Relaxed structures from a DFT study of gaseous 1-C4H8; name: 1-butene

They can include metastable forms and fragments. An ion may have rearranged or come apart. Learned potentials proposed many of the starting structures.

The neutral form of the molecule with SMILES C=CCC (4 C and 8 H atoms, singlet), relaxed in ωB97X-D3(BJ):
12
pbc="F F F"
C 0.852 1.313 -0.724
C 1.127 0.135 -0.18
C 0.132 -0.836 0.393
C -1.324 -0.392 0.325
H -0.163 1.689 -0.804
H 1.64 1.949 -1.111
H 2.167 -0.185 -0.133
H 0.41 -1.038 1.435
H 0.252 -1.794 -0.128
H -1.977 -1.152 0.759
H -1.479 0.539 0.875
H -1.639 -0.229 -0.709

The cation of the molecule with SMILES C=CCC (4 C and 8 H atoms, charge +1, doublet), relaxed in ωB97X-D3(BJ):
12
pbc="F F F"
C 0.862 1.351 -0.743
C 1.12 0.092 -0.158
C 0.111 -0.8 0.376
C -1.351 -0.388 0.327
H -0.152 1.731 -0.82
H 1.677 1.959 -1.125
H 2.158 -0.233 -0.106
H 0.458 -1.049 1.4
H 0.302 -1.776 -0.115
H -1.965 -1.172 0.769
H -1.528 0.528 0.896
H -1.692 -0.242 -0.7

The neutral form of the molecule with SMILES C=C[CH]C (4 C and 7 H atoms, doublet), relaxed in ωB97X-D3(BJ):
11
pbc="F F F"
C 1.667 1.151 0.465
C 0.736 0.132 0.432
C -0.402 0.129 -0.354
C -1.399 -0.981 -0.383
H 1.544 2.038 -0.147
H 2.543 1.095 1.1
H 0.907 -0.735 1.069
H -0.587 0.989 -0.994
H -2.395 -0.627 -0.093
H -1.498 -1.4 -1.391
H -1.116 -1.79 0.295

The cation of the molecule with SMILES C=C[CH]C (4 C and 7 H atoms, charge +1, singlet), relaxed in ωB97X-D3(BJ):
11
pbc="F F F"
C 1.61 1.131 0.445
C 0.769 0.062 0.497
C -0.371 0.082 -0.308
C -1.374 -0.97 -0.377
H 1.402 1.979 -0.204
H 2.513 1.178 1.046
H 0.97 -0.787 1.142
H -0.524 0.958 -0.939
H -2.353 -0.525 -0.145
H -1.472 -1.285 -1.426
H -1.171 -1.822 0.269

The anion of the molecule with SMILES C=C[CH]C (4 C and 7 H atoms, charge -1, singlet), relaxed in ωB97X-D3(BJ):
11
pbc="F F F"
C 1.524 0.637 0.406
C 0.961 -0.347 -0.406
C -0.369 -0.692 -0.573
C -1.444 0.033 0.179
H 2.599 0.791 0.428
H 0.915 1.278 1.038
H 1.674 -0.93 -0.998
H -0.645 -1.494 -1.251
H -1.453 1.118 -0.037
H -1.317 -0.041 1.275
H -2.443 -0.354 -0.06

The neutral form of the molecule with SMILES [CH2]CC=C (4 C and 7 H atoms, doublet), relaxed in ωB97X-D3(BJ):
11
pbc="F F F"
C 1.672 0.403 -0.37
C 0.573 -0.559 -0.071
C -0.794 0.019 -0.317
C -1.728 0.17 0.612
H 2.671 0.051 -0.595
H 1.518 1.468 -0.239
H 0.633 -0.894 0.976
H 0.704 -1.463 -0.679
H -0.997 0.34 -1.337
H -1.556 -0.134 1.641
H -2.696 0.6 0.38

The anion of the molecule with SMILES [CH2]CC=C (4 C and 7 H atoms, charge -1, singlet), relaxed in ωB97X-D3(BJ):
11
pbc="F F F"
C 1.432 0.806 -0.696
C 0.72 -0.338 0.024
C -0.743 -0.346 -0.307
C -1.749 -0.208 0.559
H 2.523 0.669 -0.648
H 1.183 1.767 -0.217
H 0.803 -0.377 1.134
H 1.135 -1.291 -0.339
H -0.959 -0.41 -1.373
H -1.558 -0.097 1.625
H -2.787 -0.175 0.237

The neutral form of the molecule with SMILES [CH]=CCC (4 C and 7 H atoms, doublet), relaxed in ωB97X-D3(BJ):
11
pbc="F F F"
C -1.101 0.345 1.428
C -1.17 -0.044 0.183
C -0.009 -0.236 -0.761
C 1.35 0.072 -0.143
H -1.783 0.541 2.243
H -2.161 -0.256 -0.234
H -0.033 -1.269 -1.128
H -0.176 0.395 -1.641
H 1.393 1.108 0.202
H 1.538 -0.573 0.719
H 2.151 -0.083 -0.869

The cation of the molecule with SMILES [CH]=CCC (4 C and 7 H atoms, charge +1, singlet), relaxed in ωB97X-D3(BJ):
11
pbc="F F F"
C -1.563 0.007 1.19
C -0.884 -0.078 0.12
C -0.025 -0.149 -0.983
C 1.357 0.114 -0.221
H -1.087 0.203 2.151
H -2.648 -0.117 1.149
H 0.002 -1.14 -1.44
H -0.193 0.651 -1.706
H 1.373 1.098 0.246
H 1.564 -0.668 0.508
H 2.104 0.078 -1.013

The anion of the molecule with SMILES [CH]=CCC (4 C and 7 H atoms, charge -1, singlet), relaxed in ωB97X-D3(BJ):
11
pbc="F F F"
C -1.354 0.247 1.278
C -1.178 -0.1 -0.01
C 0.17 -0.189 -0.716
C 1.365 0.158 0.165
H -2.442 0.226 1.502
H -2.007 -0.358 -0.702
H 0.309 -1.205 -1.125
H 0.17 0.474 -1.597
H 1.259 1.17 0.563
H 1.398 -0.503 1.034
H 2.309 0.08 -0.392
